Relaxed structures: Pnma LaScO3(100) on Pnma LaInO3(100)

1 cell of LaScO3(100) on 1 of LaInO3(100), with [001] along [001]; the film is strained by +1.8% and +0.9% in the plane and −1.0% along its normal. The learned potential PET-MAD placed the film on the substrate, for up to three pairs of terminations. DFT then relaxed up to 6 Å on each side of the interface, with the rest of the substrate held and the rest of the film rigid, and the same atoms of each slab alone.

The interface (14 In, 28 La, 84 O and 14 Sc atoms), relaxed in r2SCAN+rVV10:
140
Lattice="5.7234 0 0 0 8.2268 0 0 0 53.76" pbc="T T F"
O 3.78 0.142 7.085
O 3.778 3.973 7.083
O 0.653 2.057 7.677
La 3.011 6.172 7.744
In 5.638 0.11 8.026
In 5.637 4.004 8.025
La 2.931 2.059 8.149
O 5.314 6.168 8.118
O 1.694 4.598 9.091
O 1.693 7.744 9.092
O 4.659 0.428 9.878
O 4.656 3.676 9.875
O 2.215 2.056 10.611
La 0.122 6.171 10.571
In 2.838 0.021 10.91
In 2.838 4.093 10.911
O 3.464 6.17 11.081
La 5.637 2.055 11.286
O 1.121 4.61 12.111
O 1.121 7.731 12.111
O 3.982 0.496 12.723
O 3.982 3.617 12.723
O 0.654 2.057 13.632
La 2.772 6.17 13.584
In 0 0 13.902
In 0 4.113 13.902
La 2.951 2.057 14.22
O 5.069 6.17 14.173
O 1.741 4.61 15.081
O 1.741 7.731 15.081
O 4.603 0.496 15.693
O 4.603 3.617 15.693
O 2.208 2.057 16.602
La 0.089 6.17 16.554
In 2.862 0 16.872
In 2.862 4.113 16.872
O 3.516 6.17 17.143
La 5.634 2.057 17.191
O 1.121 4.61 18.052
O 1.121 7.731 18.052
O 3.982 0.496 18.664
O 3.982 3.617 18.664
La 2.772 6.17 19.524
O 0.654 2.057 19.572
In 0 0 19.843
In 0 4.113 19.843
O 5.069 6.17 20.113
La 2.951 2.057 20.161
O 1.741 4.61 21.022
O 1.741 7.731 21.022
O 4.603 0.491 21.627
O 4.603 3.621 21.627
La 0.086 6.17 22.497
O 2.216 2.056 22.553
In 2.863 4.118 22.805
In 2.863 8.222 22.805
La 5.634 2.056 23.125
O 3.508 6.17 23.09
O 1.124 4.599 23.983
O 1.124 7.74 23.983
O 3.991 0.493 24.577
O 3.991 3.619 24.577
O 0.627 2.056 25.546
La 2.772 6.169 25.486
In 5.719 4.121 25.762
In 5.72 8.217 25.762
O 5.087 6.169 26.035
La 2.942 2.056 26.062
O 1.736 4.567 26.954
O 1.736 7.771 26.954
O 4.538 0.462 27.514
O 4.538 3.649 27.513
La 0.053 6.169 28.442
O 2.292 2.055 28.51
Sc 2.859 4.119 28.669
Sc 2.859 8.219 28.669
La 5.663 2.056 28.923
O 3.422 6.169 28.881
O 1.166 4.54 29.831
O 1.167 7.798 29.831
O 4.035 0.433 30.359
O 4.035 3.678 30.358
La 2.8 6.168 31.304
O 0.55 2.055 31.364
Sc 5.716 4.112 31.529
Sc 5.717 8.226 31.529
O 5.163 6.169 31.7
La 2.915 2.055 31.753
O 1.676 4.549 32.699
O 1.677 7.789 32.699
O 4.538 0.445 33.212
O 4.534 3.664 33.209
O 2.282 2.055 34.201
La 0.057 6.169 34.153
Sc 2.853 4.113 34.384
Sc 2.853 8.225 34.384
La 5.648 2.056 34.615
O 3.423 6.169 34.566
O 1.17 4.56 35.557
O 1.169 7.777 35.559
O 4.029 0.444 36.077
O 4.032 3.665 36.075
La 2.786 6.169 37.018
O 0.561 2.055 37.066
Sc 5.714 4.112 37.25
Sc 5.714 8.225 37.249
O 5.144 6.168 37.433
La 2.919 2.056 37.481
O 1.675 4.559 38.423
O 1.674 7.777 38.424
O 4.538 0.445 38.943
O 4.534 3.664 38.94
O 2.282 2.055 39.932
La 0.057 6.169 39.883
Sc 2.853 4.113 40.115
Sc 2.853 8.225 40.115
La 5.648 2.056 40.346
O 3.423 6.169 40.297
O 1.17 4.56 41.288
O 1.169 7.777 41.29
O 4.029 0.444 41.808
O 4.032 3.665 41.805
La 2.799 6.171 42.71
O 0.531 2.057 42.883
Sc 5.684 4.125 42.997
Sc 5.683 8.215 42.996
La 2.957 2.056 43.236
O 5.152 6.17 43.182
O 1.724 4.528 44.065
O 1.722 7.809 44.066
O 4.498 0.418 44.693
O 4.497 3.694 44.693
O 2.428 2.057 45.658
La 5.688 6.173 45.702
Sc 2.678 4.217 45.765
Sc 2.677 8.124 45.767
La 0.127 2.059 45.952
O 3.355 6.171 46.02
O 0.892 4.233 46.694
O 0.891 8.106 46.694

The strained slab of Pnma LaScO3(100) alone (14 La, 42 O and 14 Sc atoms), relaxed in r2SCAN+rVV10:
70
Lattice="5.7234 0 0 0 8.2268 0 0 0 32" pbc="T T F"
O 4.801 0.123 6.564
O 4.801 3.986 6.562
O 2.353 2.055 7.243
La 5.574 6.169 7.314
Sc 3.017 0.096 7.476
Sc 3.017 4.013 7.476
La 0.01 2.056 7.561
O 3.244 6.168 7.569
O 1.205 4.512 8.556
O 1.205 7.823 8.557
O 3.974 0.4 9.184
O 3.975 3.708 9.182
La 2.739 6.168 10.012
O 0.532 2.054 10.082
Sc 0.006 0.012 10.253
Sc 0.005 4.097 10.253
O 5.168 6.168 10.326
La 2.895 2.055 10.532
O 1.647 4.552 11.459
O 1.648 7.783 11.459
O 4.534 0.444 11.956
O 4.53 3.663 11.953
O 2.277 2.054 12.945
La 0.052 6.168 12.897
Sc 2.848 4.111 13.128
Sc 2.848 8.223 13.128
O 3.418 6.168 13.31
La 5.643 2.055 13.359
O 1.165 4.559 14.301
O 1.164 7.776 14.303
O 4.024 0.443 14.821
O 4.028 3.664 14.819
O 0.556 2.054 15.81
La 2.781 6.168 15.762
Sc 5.71 4.111 15.994
Sc 5.71 8.224 15.993
La 2.914 2.055 16.225
O 5.139 6.167 16.177
O 1.67 4.558 17.167
O 1.669 7.776 17.168
O 4.534 0.444 17.686
O 4.53 3.663 17.684
La 0.052 6.168 18.627
O 2.277 2.054 18.676
Sc 2.848 4.111 18.859
Sc 2.848 8.223 18.859
O 3.418 6.168 19.041
La 5.643 2.055 19.09
O 1.165 4.559 20.032
O 1.164 7.776 20.034
O 4.028 3.664 20.549
O 4.024 0.443 20.552
La 2.794 6.17 21.454
O 0.526 2.056 21.627
Sc 5.679 4.124 21.741
Sc 5.679 8.214 21.74
O 5.148 6.169 21.926
La 2.952 2.055 21.98
O 1.719 4.527 22.809
O 1.717 7.808 22.811
O 4.494 0.416 23.437
O 4.493 3.693 23.436
O 2.423 2.056 24.402
La 5.683 6.171 24.446
Sc 2.673 4.215 24.509
Sc 2.672 8.123 24.511
La 0.123 2.058 24.696
O 3.35 6.17 24.764
O 0.887 4.232 25.438
O 0.886 8.105 25.438
